Relaxed structures from a DFT study of an adlayer of PF3 on Al/Ni-terminated NiAl(110)

They can include metastable forms and reference structures, such as a clean host or a free molecule. Learned potentials proposed many of the starting structures, and made any amorphous part.

A slab (Al32F15Ni32P5), relaxed in rev-vdW-DF2 with the first 32 atoms held:
84
Lattice="9.9787 0 0 -3.3262 9.408 0 0 0 22.5" pbc="T T F"
Ni 0 0 6
Al 2.495 0 6
Ni 4.989 0 6
Al 7.484 0 6
Al -0.832 2.352 6
Ni 1.663 2.352 6
Al 4.158 2.352 6
Ni 6.652 2.352 6
Ni -1.663 4.704 6
Al 0.832 4.704 6
Ni 3.326 4.704 6
Al 5.821 4.704 6
Al -2.495 7.056 6
Ni 0 7.056 6
Al 2.495 7.056 6
Ni 4.989 7.056 6
Al 0.832 1.176 8.037
Ni 3.326 1.176 8.037
Al 5.821 1.176 8.037
Ni 8.316 1.176 8.037
Ni 0 3.528 8.037
Al 2.495 3.528 8.037
Ni 4.989 3.528 8.037
Al 7.484 3.528 8.037
Al -0.832 5.88 8.037
Ni 1.663 5.88 8.037
Al 4.158 5.88 8.037
Ni 6.653 5.88 8.037
Ni -1.663 8.232 8.037
Al 0.832 8.232 8.037
Ni 3.326 8.232 8.037
Al 5.821 8.232 8.037
Ni 9.971 0.007 9.988
Ni 6.644 2.354 9.993
Ni -0.008 7.064 9.983
Al 2.509 0.015 10.058
Al 4.13 2.32 10.062
Al -0.816 2.401 10.052
Ni 1.661 2.354 10.056
Ni -1.627 4.734 10.114
Ni 3.313 4.712 10.079
Al 5.843 4.74 10.061
Al 7.475 7.034 10.06
Ni 4.981 7.065 10.054
Ni 1.646 9.365 10.119
Al 4.118 9.378 10.052
Al 0.849 4.712 10.155
Al 2.495 7.037 10.153
Ni 8.29 1.191 11.882
Ni 4.968 3.544 11.916
Ni -1.644 8.22 11.925
Al 0.782 1.146 12.044
Al 5.866 8.273 12.034
Al 5.774 1.259 12.059
Al 2.513 3.447 12.099
Al 7.4 3.528 12.054
Al -0.737 5.91 12.112
Al 4.237 5.892 12.087
Al 0.857 8.121 12.106
Ni 3.279 1.074 12.259
Ni -0.102 3.488 12.282
Ni 6.722 5.924 12.269
Ni 3.376 8.353 12.299
Ni 1.814 5.78 12.395
P 3.088 0.63 14.29
P -0.54 3.251 14.311
P 6.848 6.181 14.334
P 3.609 9.053 14.266
P 2.252 5.5 14.421
F 6.103 0.963 14.668
F 7.946 2.85 14.698
F 8.334 0.192 14.769
F 1.692 0.176 14.88
F 0.573 8.814 14.913
F 3.728 5.761 14.958
F -1.763 6.655 14.978
F 2.153 4.053 15.079
F 5.958 7.265 15.066
F 0.175 2.18 15.216
F -0.453 4.444 15.345
F 6.531 4.999 15.327
F 3.453 1.685 15.401
F 1.48 6.282 15.544
F 3.263 8.264 15.586

A slab (Al32F15Ni32P5), relaxed in rev-vdW-DF2 with the first 32 atoms held:
84
Lattice="9.9787 0 0 -3.3262 9.408 0 0 0 22.5" pbc="T T F"
Ni 0 0 6
Al 2.495 0 6
Ni 4.989 0 6
Al 7.484 0 6
Al -0.832 2.352 6
Ni 1.663 2.352 6
Al 4.158 2.352 6
Ni 6.652 2.352 6
Ni -1.663 4.704 6
Al 0.832 4.704 6
Ni 3.326 4.704 6
Al 5.821 4.704 6
Al -2.495 7.056 6
Ni 0 7.056 6
Al 2.495 7.056 6
Ni 4.989 7.056 6
Al 0.832 1.176 8.037
Ni 3.326 1.176 8.037
Al 5.821 1.176 8.037
Ni 8.316 1.176 8.037
Ni 0 3.528 8.037
Al 2.495 3.528 8.037
Ni 4.989 3.528 8.037
Al 7.484 3.528 8.037
Al -0.832 5.88 8.037
Ni 1.663 5.88 8.037
Al 4.158 5.88 8.037
Ni 6.653 5.88 8.037
Ni -1.663 8.232 8.037
Al 0.832 8.232 8.037
Ni 3.326 8.232 8.037
Al 5.821 8.232 8.037
Ni 8.313 4.699 10.033
Ni 4.966 7.043 9.988
Ni 0.009 7.086 10.038
Ni 1.682 9.404 9.971
Ni 6.641 9.38 10.021
Al 7.488 0.02 10.059
Al 2.516 0.05 10.069
Ni 6.618 2.348 10.127
Al 9.109 2.328 10.062
Ni 1.673 2.364 10.061
Al 4.143 2.361 10.147
Al 0.867 4.734 10.063
Ni 3.36 4.724 10.092
Al 2.479 7.034 10.063
Al 7.465 7.014 10.069
Al 5.837 4.702 10.154
Ni 0.008 3.527 11.914
Ni 3.303 8.229 11.92
Ni -1.665 8.251 11.894
Al 0.705 1.177 12.03
Al -0.749 5.868 12.032
Al 5.799 8.184 12.03
Al 5.705 1.126 12.083
Al 7.549 3.53 12.112
Al 2.476 3.575 12.111
Al 4.239 5.913 12.111
Al 0.807 8.305 12.071
Ni 8.206 1.12 12.26
Ni 5.039 3.511 12.309
Ni 1.726 5.938 12.267
Ni 3.118 1.204 12.363
Ni 6.802 5.939 12.381
P 8.037 0.676 14.292
P 1.786 6.24 14.326
P 2.512 1.245 14.369
P 5.242 3.464 14.383
P 7.38 6.322 14.361
F 0.992 0.865 14.683
F -1.967 7.728 14.715
F 6.634 0.296 14.923
F 5.469 8.818 14.881
F 6.675 3.682 15.041
F 3.114 6.755 15.015
F 0.828 7.325 14.97
F -1.452 5.47 15.057
F 4.952 2.168 15.245
F 2.445 2.589 15.208
F 4.444 4.468 15.298
F 1.459 5.075 15.332
F 8.487 1.703 15.4
F 3.145 0.321 15.469
F 6.349 6.308 15.554

A slab (Al32F15Ni32P5), relaxed in rev-vdW-DF2 with the first 32 atoms held:
84
Lattice="9.9787 0 0 -3.3262 9.408 0 0 0 22.5" pbc="T T F"
Ni 0 0 6
Al 2.495 0 6
Ni 4.989 0 6
Al 7.484 0 6
Al -0.832 2.352 6
Ni 1.663 2.352 6
Al 4.158 2.352 6
Ni 6.652 2.352 6
Ni -1.663 4.704 6
Al 0.832 4.704 6
Ni 3.326 4.704 6
Al 5.821 4.704 6
Al -2.495 7.056 6
Ni 0 7.056 6
Al 2.495 7.056 6
Ni 4.989 7.056 6
Al 0.832 1.176 8.037
Ni 3.326 1.176 8.037
Al 5.821 1.176 8.037
Ni 8.316 1.176 8.037
Ni 0 3.528 8.037
Al 2.495 3.528 8.037
Ni 4.989 3.528 8.037
Al 7.484 3.528 8.037
Al -0.832 5.88 8.037
Ni 1.663 5.88 8.037
Al 4.158 5.88 8.037
Ni 6.653 5.88 8.037
Ni -1.663 8.232 8.037
Al 0.832 8.232 8.037
Ni 3.326 8.232 8.037
Al 5.821 8.232 8.037
Al -0.818 2.349 10
Ni -1.661 4.729 9.983
Ni 3.323 4.725 10.002
Ni 4.958 7.019 10.028
Ni -3.316 9.397 10.021
Al 4.17 2.344 10.146
Ni 6.629 2.337 10.058
Ni 1.707 2.354 10.057
Al 0.861 4.749 10.062
Al 5.797 4.659 10.074
Al -2.48 7.089 10.057
Ni 0.011 7.1 10.069
Ni 1.649 9.378 10.059
Al 4.122 9.368 10.066
Al 2.496 0.013 10.158
Al 2.482 7.053 10.157
Ni 8.326 1.191 11.898
Ni 0.033 3.505 11.899
Ni 6.649 5.875 11.903
Al 7.617 3.523 12.039
Al 2.559 3.565 12.036
Al -0.846 5.856 12.031
Al 5.775 8.227 12.014
Al 0.764 1.182 12.087
Al 5.81 1.159 12.093
Al 4.175 5.851 12.11
Al 0.795 8.249 12.154
Ni 5.209 3.536 12.34
Ni 1.627 5.831 12.337
Ni -1.728 8.175 12.306
Ni 3.305 8.238 12.3
Ni 3.242 1.237 12.354
P 5.826 3.641 14.345
P 1.246 5.412 14.349
P -2.215 7.911 14.328
P 2.924 1.567 14.396
P 3.453 8.404 14.371
F 7.388 3.865 14.633
F 0.634 4.012 14.772
F 7.344 6.484 14.856
F 6.509 8.7 14.894
F 7.356 0.305 15.036
F 1.46 1.399 14.992
F 3.148 3.012 15.026
F 0.203 6.272 15.167
F 4.303 7.356 15.189
F 5.28 4.77 15.292
F 2.144 8.299 15.253
F 5.701 2.44 15.365
F 2.399 5.465 15.422
F 3.695 0.785 15.516
F -1.263 8.257 15.533

A slab (Al32F15Ni32P5), relaxed in rev-vdW-DF2 with the first 32 atoms held:
84
Lattice="9.9787 0 0 -3.3262 9.408 0 0 0 22.5" pbc="T T F"
Ni 0 0 6
Al 2.495 0 6
Ni 4.989 0 6
Al 7.484 0 6
Al -0.832 2.352 6
Ni 1.663 2.352 6
Al 4.158 2.352 6
Ni 6.652 2.352 6
Ni -1.663 4.704 6
Al 0.832 4.704 6
Ni 3.326 4.704 6
Al 5.821 4.704 6
Al -2.495 7.056 6
Ni 0 7.056 6
Al 2.495 7.056 6
Ni 4.989 7.056 6
Al 0.832 1.176 8.037
Ni 3.326 1.176 8.037
Al 5.821 1.176 8.037
Ni 8.316 1.176 8.037
Ni 0 3.528 8.037
Al 2.495 3.528 8.037
Ni 4.989 3.528 8.037
Al 7.484 3.528 8.037
Al -0.832 5.88 8.037
Ni 1.663 5.88 8.037
Al 4.158 5.88 8.037
Ni 6.653 5.88 8.037
Ni -1.663 8.232 8.037
Al 0.832 8.232 8.037
Ni 3.326 8.232 8.037
Al 5.821 8.232 8.037
Ni 4.996 0.007 10.024
Al 0.84 4.713 9.999
Ni 3.34 4.715 9.998
Ni 8.309 4.699 9.978
Ni 5.014 7.058 10.004
Al 2.492 0.016 10.145
Ni 1.685 2.333 10.062
Ni 6.62 2.303 10.108
Al 9.125 2.302 10.059
Al 5.807 4.656 10.056
Al -2.46 7.088 10.065
Ni 0.005 7.104 10.06
Al 2.521 7.103 10.073
Ni 6.627 9.381 10.059
Al 4.153 2.348 10.162
Al 4.142 9.39 10.156
Ni 0.049 3.527 11.894
Ni 1.648 5.885 11.902
Ni 6.677 5.868 11.888
Al 7.572 3.536 12.026
Al 4.179 5.885 12.02
Al 0.792 1.144 12.062
Al 2.49 3.631 12.068
Al -0.787 5.794 12.055
Al 5.789 8.182 12.105
Al 0.789 8.286 12.085
Al 5.766 1.149 12.154
Ni 8.303 1.165 12.28
Ni 5.118 3.566 12.306
Ni -1.668 8.11 12.31
Ni 3.219 1.313 12.369
Ni 3.244 8.161 12.375
P 5.526 4.077 14.297
P -1.672 7.527 14.322
P 8.371 1.311 14.357
P 2.792 1.734 14.38
P 2.827 7.693 14.371
F 7.032 4.408 14.703
F -0.895 6.173 14.69
F 2.686 3.268 14.839
F 2.269 6.26 14.761
F 4.87 5.387 14.901
F 1.382 1.337 14.985
F 6.947 7.172 15.039
F 8.985 2.578 15.068
F 1.711 8.513 15.137
F 9.109 0.213 15.213
F 7.01 1.27 15.172
F 3.925 7.782 15.497
F -1.055 8.356 15.513
F 3.653 1.228 15.586
F 5.254 3.179 15.563

A slab (Al32F18Ni32P6), relaxed in rev-vdW-DF2 with the first 32 atoms held:
88
Lattice="9.9787 0 0 -3.3262 9.408 0 0 0 22.5" pbc="T T F"
Ni 0 0 6
Al 2.495 0 6
Ni 4.989 0 6
Al 7.484 0 6
Al -0.832 2.352 6
Ni 1.663 2.352 6
Al 4.158 2.352 6
Ni 6.652 2.352 6
Ni -1.663 4.704 6
Al 0.832 4.704 6
Ni 3.326 4.704 6
Al 5.821 4.704 6
Al -2.495 7.056 6
Ni 0 7.056 6
Al 2.495 7.056 6
Ni 4.989 7.056 6
Al 0.832 1.176 8.037
Ni 3.326 1.176 8.037
Al 5.821 1.176 8.037
Ni 8.316 1.176 8.037
Ni 0 3.528 8.037
Al 2.495 3.528 8.037
Ni 4.989 3.528 8.037
Al 7.484 3.528 8.037
Al -0.832 5.88 8.037
Ni 1.663 5.88 8.037
Al 4.158 5.88 8.037
Ni 6.653 5.88 8.037
Ni -1.663 8.232 8.037
Al 0.832 8.232 8.037
Ni 3.326 8.232 8.037
Al 5.821 8.232 8.037
Al 7.516 0.055 10.049
Ni 6.65 2.366 10.04
Ni -1.625 4.702 10.024
Ni 3.334 4.705 10.014
Al 2.462 7.016 10.041
Ni 4.991 7.105 9.99
Ni -3.308 9.383 10.031
Ni 1.668 9.376 9.969
Ni 1.625 2.331 10.106
Al 4.104 2.307 10.064
Al 9.142 2.334 10.112
Al 0.837 4.71 10.103
Al 5.869 4.761 10.069
Ni -0.032 7.056 10.093
Al 2.486 0.001 10.151
Al 7.483 7.043 10.174
Ni 3.314 8.253 11.831
Ni 4.982 3.535 11.868
Al 5.712 1.185 12.005
Al 7.472 3.537 12.04
Al 2.511 3.596 12.046
Al 4.22 5.891 11.994
Al 0.816 8.309 12.05
Al 0.795 1.108 12.11
Al -0.83 5.835 12.103
Al 5.809 8.211 12.087
Ni 0.041 3.491 12.184
Ni 8.173 1.166 12.294
Ni 1.723 5.961 12.268
Ni -1.643 8.188 12.358
Ni 3.263 1.302 12.46
Ni 6.625 5.799 12.533
P -0.034 3.312 14.235
P 2.153 6.589 14.227
P 7.679 0.804 14.317
F 3.571 7.292 14.358
P -1.543 7.88 14.418
F 6.215 0.223 14.451
P 3.388 1.919 14.493
P 6.221 5.178 14.539
F 3.478 3.509 14.616
F 6.081 3.603 14.666
F 1.325 7.812 14.807
F -0.005 1.866 14.918
F -0.881 6.524 14.942
F -1.288 3.854 15.005
F 5.112 9.088 15.107
F 0.995 3.947 15.225
F 4.86 5.529 15.244
F 7.125 7.817 15.289
F -0.785 8.808 15.441
F 4.576 1.593 15.467
F 2.292 1.778 15.615
F 7.521 1.754 15.564
F 2.266 5.859 15.616
F 7.048 5.372 15.87

A slab (Al32F18Ni32P6), relaxed in rev-vdW-DF2 with the first 32 atoms held:
88
Lattice="9.9787 0 0 -3.3262 9.408 0 0 0 22.5" pbc="T T F"
Ni 0 0 6
Al 2.495 0 6
Ni 4.989 0 6
Al 7.484 0 6
Al -0.832 2.352 6
Ni 1.663 2.352 6
Al 4.158 2.352 6
Ni 6.652 2.352 6
Ni -1.663 4.704 6
Al 0.832 4.704 6
Ni 3.326 4.704 6
Al 5.821 4.704 6
Al -2.495 7.056 6
Ni 0 7.056 6
Al 2.495 7.056 6
Ni 4.989 7.056 6
Al 0.832 1.176 8.037
Ni 3.326 1.176 8.037
Al 5.821 1.176 8.037
Ni 8.316 1.176 8.037
Ni 0 3.528 8.037
Al 2.495 3.528 8.037
Ni 4.989 3.528 8.037
Al 7.484 3.528 8.037
Al -0.832 5.88 8.037
Ni 1.663 5.88 8.037
Al 4.158 5.88 8.037
Ni 6.653 5.88 8.037
Ni -1.663 8.232 8.037
Al 0.832 8.232 8.037
Ni 3.326 8.232 8.037
Al 5.821 8.232 8.037
Al 7.503 0.022 10.041
Al 4.133 2.323 10.038
Ni 6.69 2.367 10.001
Ni 3.355 4.677 9.959
Al 5.863 4.744 10.049
Ni 4.969 7.039 10.05
Ni -0.071 7.084 9.999
Ni 1.643 9.356 10.044
Ni 0.009 0.011 10.069
Al 2.488 0.026 10.117
Al -0.813 2.365 10.123
Ni 1.666 2.396 10.122
Ni -1.63 4.735 10.098
Al 0.832 4.727 10.139
Al 2.435 6.985 10.079
Al 7.47 7.057 10.118
Ni 4.98 3.571 11.863
Ni 3.313 8.205 11.868
Al 5.764 1.23 11.951
Al 0.824 1.167 12.097
Al 7.47 3.501 12.053
Al 2.479 3.694 12.086
Al -0.733 5.875 12.113
Al 4.045 5.896 12.076
Al 0.866 8.161 12.071
Al 5.819 8.2 12.054
Ni 8.229 1.123 12.241
Ni 3.323 1.302 12.249
Ni -1.642 8.238 12.207
Ni 0.012 3.512 12.332
Ni 6.637 5.817 12.263
Ni 1.699 5.974 12.928
P 7.64 0.585 14.173
P -1.336 8.034 14.246
F 2.86 9.333 14.213
P 3.463 1.812 14.279
P 6.114 5.474 14.275
P -0.133 3.276 14.387
F 3.425 3.38 14.541
F 4.618 5.991 14.533
F 5.941 3.994 14.805
F -1.195 6.546 14.772
F -0.17 1.815 15.031
F 0.002 8.539 14.96
F 5.051 8.872 15.009
F -1.371 3.878 15.169
P 1.967 6.185 15.168
F 2.332 1.462 15.329
F 4.663 1.537 15.255
F 7.345 1.561 15.376
F 0.949 3.768 15.423
F -2.329 8.547 15.35
F 6.619 6.046 15.658
F 2.648 7.506 15.686
F 2.842 5.223 16.064
F 0.745 6.235 16.167

A slab (Al32F18Ni32P6), relaxed in rev-vdW-DF2 with the first 32 atoms held:
88
Lattice="9.9787 0 0 -3.3262 9.408 0 0 0 22.5" pbc="T T F"
Ni 0 0 6
Al 2.495 0 6
Ni 4.989 0 6
Al 7.484 0 6
Al -0.832 2.352 6
Ni 1.663 2.352 6
Al 4.158 2.352 6
Ni 6.652 2.352 6
Ni -1.663 4.704 6
Al 0.832 4.704 6
Ni 3.326 4.704 6
Al 5.821 4.704 6
Al -2.495 7.056 6
Ni 0 7.056 6
Al 2.495 7.056 6
Ni 4.989 7.056 6
Al 0.832 1.176 8.037
Ni 3.326 1.176 8.037
Al 5.821 1.176 8.037
Ni 8.316 1.176 8.037
Ni 0 3.528 8.037
Al 2.495 3.528 8.037
Ni 4.989 3.528 8.037
Al 7.484 3.528 8.037
Al -0.832 5.88 8.037
Ni 1.663 5.88 8.037
Al 4.158 5.88 8.037
Ni 6.653 5.88 8.037
Ni -1.663 8.232 8.037
Al 0.832 8.232 8.037
Ni 3.326 8.232 8.037
Al 5.821 8.232 8.037
Ni 6.611 2.316 10.044
Al 9.129 2.318 10.038
Ni 1.629 2.369 9.959
Ni -1.661 4.743 10.001
Al 5.835 4.729 10.041
Al 0.856 4.756 10.049
Ni 1.715 9.35 9.999
Ni 0.041 0.017 10.121
Al 2.518 0.007 10.139
Al 7.511 0.002 10.118
Al 4.112 2.272 10.079
Ni 3.318 4.678 10.051
Al 2.502 7.043 10.118
Al -2.488 7.078 10.123
Ni 0.02 7.097 10.098
Ni 4.998 7.068 10.069
Ni 0.045 3.532 11.863
Ni 4.969 3.506 11.867
Al 7.554 3.492 11.951
Al 0.994 1.215 12.085
Al 5.743 1.184 12.071
Al 2.549 3.423 12.075
Al -0.851 5.856 12.054
Al 4.129 5.867 12.054
Al 5.816 8.223 12.097
Al 0.796 8.322 12.113
Ni 6.632 5.781 12.24
Ni 3.325 8.254 12.208
Ni 8.438 1.216 12.252
Ni 1.611 5.843 12.26
Ni -1.68 8.237 12.331
Ni 3.404 1.237 12.93
F 6.175 3.459 14.213
P 6.315 5.048 14.171
P 3.034 8.476 14.247
P 8.872 1.525 14.282
P 1.466 5.236 14.273
P -1.857 8.025 14.387
F 0.38 2.019 14.546
F 2.433 3.98 14.519
F 0.123 4.601 14.815
F 1.589 8.106 14.779
F 6.386 0.5 14.958
F 5.011 5.371 15.005
F 6.755 7.506 15.029
P 3.514 1.56 15.172
F -0.879 7.064 15.175
F 8.919 0.347 15.336
F 8.204 2.566 15.252
F 7.331 5.098 15.376
F 3.857 7.718 15.351
F -1.759 9.215 15.418
F 4.534 2.64 15.692
F 1.864 5.894 15.652
F 2.317 2.066 16.07
F 3.965 0.422 16.17

A slab (Al32F18Ni32P6), relaxed in rev-vdW-DF2 with the first 32 atoms held:
88
Lattice="9.9787 0 0 -3.3262 9.408 0 0 0 22.5" pbc="T T F"
Ni 0 0 6
Al 2.495 0 6
Ni 4.989 0 6
Al 7.484 0 6
Al -0.832 2.352 6
Ni 1.663 2.352 6
Al 4.158 2.352 6
Ni 6.652 2.352 6
Ni -1.663 4.704 6
Al 0.832 4.704 6
Ni 3.326 4.704 6
Al 5.821 4.704 6
Al -2.495 7.056 6
Ni 0 7.056 6
Al 2.495 7.056 6
Ni 4.989 7.056 6
Al 0.832 1.176 8.037
Ni 3.326 1.176 8.037
Al 5.821 1.176 8.037
Ni 8.316 1.176 8.037
Ni 0 3.528 8.037
Al 2.495 3.528 8.037
Ni 4.989 3.528 8.037
Al 7.484 3.528 8.037
Al -0.832 5.88 8.037
Ni 1.663 5.88 8.037
Al 4.158 5.88 8.037
Ni 6.653 5.88 8.037
Ni -1.663 8.232 8.037
Al 0.832 8.232 8.037
Ni 3.326 8.232 8.037
Al 5.821 8.232 8.037
Ni 6.611 2.316 10.046
Al 9.127 2.318 10.039
Ni 1.627 2.369 9.96
Ni -1.662 4.744 9.999
Al 5.835 4.729 10.04
Al 0.855 4.756 10.047
Ni 1.713 9.351 10
Ni 0.039 0.016 10.119
Al 2.517 0.007 10.141
Al 7.51 0.002 10.119
Al 4.112 2.272 10.076
Ni 3.316 4.678 10.054
Al 2.503 7.045 10.116
Al -2.487 7.078 10.124
Ni 0.02 7.096 10.098
Ni 5 7.069 10.068
Ni 0.046 3.535 11.862
Ni 4.968 3.505 11.866
Al 7.554 3.496 11.952
Al 0.988 1.213 12.084
Al 5.74 1.184 12.073
Al 2.55 3.416 12.078
Al -0.852 5.856 12.055
Al 4.128 5.87 12.051
Al 5.814 8.226 12.097
Al 0.795 8.319 12.115
Ni 6.629 5.786 12.24
Ni 3.322 8.256 12.213
Ni 8.432 1.218 12.255
Ni 1.614 5.846 12.25
Ni -1.683 8.235 12.334
Ni 3.398 1.221 12.931
F 6.162 3.463 14.211
P 6.305 5.053 14.17
P 8.867 1.538 14.283
P 1.479 5.232 14.257
P 3.037 8.474 14.255
P -1.865 8.031 14.39
F 0.373 2.041 14.548
F 2.411 3.935 14.463
F 0.135 4.633 14.834
F 1.602 8.086 14.802
F 6.376 0.502 14.96
F 4.997 5.374 15.001
F 6.746 7.511 15.029
P 3.511 1.551 15.176
F 8.195 2.581 15.248
F -0.886 7.077 15.186
F 8.916 0.365 15.341
F 7.318 5.103 15.376
F 3.88 7.733 15.354
F -1.776 9.226 15.415
F 1.946 5.857 15.631
F 4.539 2.622 15.695
F 2.318 2.068 16.074
F 3.951 0.407 16.172
